Relaxed point defects in AgCuLu2O4 (P-6m2)

Each is one defect in a periodic cell, named by the atoms that it adds and removes. Nearby atoms may have rearranged, and its site needn't be the most stable one. Unless it was free, the lattice is the bulk crystal's, which may come from another functional.

One interstitial He atom (Ag3Cu3HeLu6O12), relaxed in r2SCAN with the lattice free:
25
Lattice="-5.1518 -2.9744 0 5.1518 -2.9744 0 0 0 11.9298" pbc="T T T"
Cu -3.435 -1.984 0.085
Cu 0 -1.984 0.086
Cu 3.434 -1.984 0.086
O -3.435 -1.984 1.904
O 0 -1.984 1.9
O 3.434 -1.984 1.9
Lu -5.15 -2.974 2.936
Lu -1.719 -2.974 2.936
Lu 1.717 -2.977 2.936
O -0.019 -3.956 3.982
O -1.699 -0.982 3.982
O 1.717 -1.014 3.982
Ag -0.335 -3.774 6.046
Ag 1.717 -1.379 6.046
Ag -1.383 -0.799 6.046
He -3.435 -1.984 6.34
O -0.022 -3.954 8.117
O -1.695 -0.98 8.117
O 1.717 -1.018 8.117
Lu -1.718 -2.975 9.166
Lu 1.717 -2.976 9.166
Lu 0.001 -0.001 9.166
O -3.435 -1.984 10.196
O 0 -1.984 10.202
O 3.434 -1.984 10.202
